Relaxed surfaces of SnO (P213)

Miller indices refer to the conventional cell with roughly a = 5.2 Å. A slab's termination, or an adsorbate's site, needn't be the most stable one. Unless it was free, the lattice is the bulk crystal's, which may come from another functional.

A (211) slab (20 O and 20 Sn atoms), relaxed in r2SCAN with the first 12 atoms held:
40
Lattice="7.4341 0 0 0 9.1049 0 0 0 24.8875" pbc="T T F"
O 2.831 7.226 10.839
Sn 3.646 3.006 11.309
Sn 0 3.006 11.432
O 6.462 1.156 11.912
O 1.859 2.603 12.423
Sn 5.646 6.041 12.382
Sn 1.859 6.157 12.423
O 0 7.226 12.374
O 6.548 4.191 12.985
Sn 7.363 9.076 13.455
Sn 3.717 9.076 13.578
O 2.745 7.226 14.058
Sn 0.211 0.118 7.355
Sn 2.214 3.18 7.823
O 0.275 4.083 8.089
O 1.661 1.227 8.392
Sn 5.924 3.143 8.569
O 6.282 1.104 8.675
O 0.588 7.752 8.756
Sn 3.796 6.099 9.294
Sn 0.324 5.844 9.559
O 2.851 4.082 9.695
Sn 5.468 0.043 10.341
Sn 1.819 0.116 10.291
O 3.718 1.2 10.265
O 5.663 5.699 10.26
Sn 1.947 2.938 14.538
O 5.573 8.818 14.594
Sn 5.695 3.221 14.729
O 3.788 4.127 14.745
O 2.784 1.064 15.147
Sn 0.017 6.304 15.457
Sn 3.537 6.025 15.716
O 6.494 4.469 16.263
O 1.647 5.418 16.396
Sn 6.006 0.386 16.619
O 0.193 8.134 16.585
O 0.359 1.715 16.847
Sn 1.898 0.28 16.982
Sn 0.523 3.767 17.553

A (100) slab (12 O and 12 Sn atoms), relaxed in r2SCAN with the first 8 atoms held:
24
Lattice="5.2567 0 0 0 5.2567 0 0 0 28.6754" pbc="T T F"
O 2.002 0.627 12.397
Sn 2.678 2.578 12.973
Sn 0.05 0.05 13.074
O 4.63 2.002 13.65
O 0.627 4.63 15.025
Sn 5.207 2.678 15.602
Sn 2.578 5.207 15.702
O 3.255 3.255 16.279
Sn 2.919 2.863 7.742
Sn 0.241 0.267 7.852
O 2.095 1.089 7.917
O 4.706 2.16 8.522
O 0.769 4.623 9.74
Sn 0.02 2.756 10.469
Sn 2.692 5.251 10.461
O 3.248 3.209 10.983
O 2.009 0.581 17.693
Sn 5.237 0.127 18.206
Sn 2.565 2.622 18.214
O 4.488 1.995 18.936
O 0.55 4.788 20.154
Sn 5.015 2.895 20.823
O 3.162 3.717 20.758
Sn 2.338 0.234 20.933

A (211) slab (20 O and 20 Sn atoms), relaxed in r2SCAN with the first 14 atoms held:
40
Lattice="7.4341 0 0 0 9.1049 0 0 0 25.0596" pbc="T T F"
O 6.462 4.191 10.97
O 0 1.156 11.432
Sn 5.646 9.076 11.441
Sn 1.859 0.087 11.482
O 1.859 5.638 11.482
O 6.548 7.226 12.043
Sn 7.363 3.006 12.514
Sn 3.717 3.006 12.636
O 2.745 1.156 13.116
O 5.576 2.603 13.628
Sn 1.929 6.041 13.587
Sn 5.576 6.157 13.628
O 3.717 7.226 13.578
O 2.831 4.191 14.189
O 4.929 7.626 6.825
Sn 3.916 5.778 7.058
Sn 6.777 7.323 7.857
O 5.747 5.396 8.106
Sn 3.91 8.82 8.181
O 3.126 6.91 8.718
Sn 2.138 2.698 8.868
Sn 5.716 3.508 9.053
O 3.645 4.097 9.251
O 5.642 8.508 9.345
O 2.678 1.592 10.396
Sn 3.709 5.901 10.481
Sn 0.045 6.06 10.569
Sn 0.147 9.062 14.549
Sn 3.491 9.047 14.648
O 6.381 7.372 15.319
O 1.808 8.458 15.5
Sn 5.587 2.885 15.784
O 7.362 4.036 15.796
Sn 1.939 3.226 15.876
O 6.714 0.977 16.177
Sn 5.421 8.64 16.838
O 5.168 5.187 16.939
Sn 7.167 5.809 16.939
O 2.207 4.858 17.056
Sn 3.637 5.756 18.093

A (110) slab (12 O and 12 Sn atoms), relaxed in r2SCAN:
24
Lattice="5.2567 0 0 0 7.4341 0 0 0 23.5726" pbc="T T F"
Sn 0.114 3.745 7.214
O 1.993 4.357 7.625
Sn 5.252 7.339 7.694
O 3.207 0.017 8.05
O 0.7 1.833 8.117
Sn 2.628 1.867 9.013
O 4.57 4.72 9.042
Sn 2.626 5.586 9.072
Sn 5.161 3.78 10.852
Sn 0.126 7.42 10.904
O 1.993 0.96 10.954
O 3.185 3.71 11.724
O 0.557 5.583 11.849
O 4.622 0.899 12.618
Sn 2.755 1.872 12.669
Sn 2.532 5.513 12.721
Sn 5.254 3.706 14.5
O 1.942 4.573 14.53
Sn 0 7.425 14.56
O 3.329 0.026 15.456
O 0.579 1.841 15.523
Sn 2.623 1.954 15.878
O 4.622 4.936 15.948
Sn 2.743 5.548 16.358

A (210) slab (20 O and 20 Sn atoms), relaxed in r2SCAN with the first 14 atoms held:
40
Lattice="5.2567 0 0 0 11.7543 0 0 0 25.9" pbc="T T F"
O 3.255 10.299 11.44
O 4.63 7.387 11.494
Sn 2.678 8.25 11.707
Sn 0.05 2.328 11.842
O 0.627 0.28 12.109
O 2.002 3.192 12.055
Sn 2.578 11.687 12.928
Sn 5.207 5.944 12.972
O 4.63 2.685 13.845
O 3.255 5.597 13.791
Sn 2.678 3.549 14.058
Sn 0.05 9.381 14.193
O 2.002 10.244 14.406
O 0.627 7.333 14.46
Sn 0.073 11.413 7.338
Sn 2.261 9.12 7.888
O 0.248 9.453 7.894
O 2.096 11.387 8.079
Sn 0.093 3.145 8.67
O 3.33 3.125 9.06
O 4.627 0.194 9.319
Sn 0.041 6.996 9.451
Sn 2.692 0.928 9.564
O 0.809 4.863 9.651
O 1.973 7.918 9.727
Sn 2.7 4.565 10.523
Sn 0.009 10.497 10.749
Sn 2.638 7.135 15.151
Sn 0.072 1.312 15.377
O 3.437 1.014 16.249
O 4.602 9.714 16.173
Sn 0.064 4.949 16.336
Sn 2.67 10.635 16.448
O 1.998 5.683 16.581
O 0.702 2.752 16.84
Sn 2.722 2.732 17.23
O 4.725 6.245 17.821
O 2.877 8.179 18.006
Sn 4.889 8.511 18.012
Sn 2.701 6.219 18.562
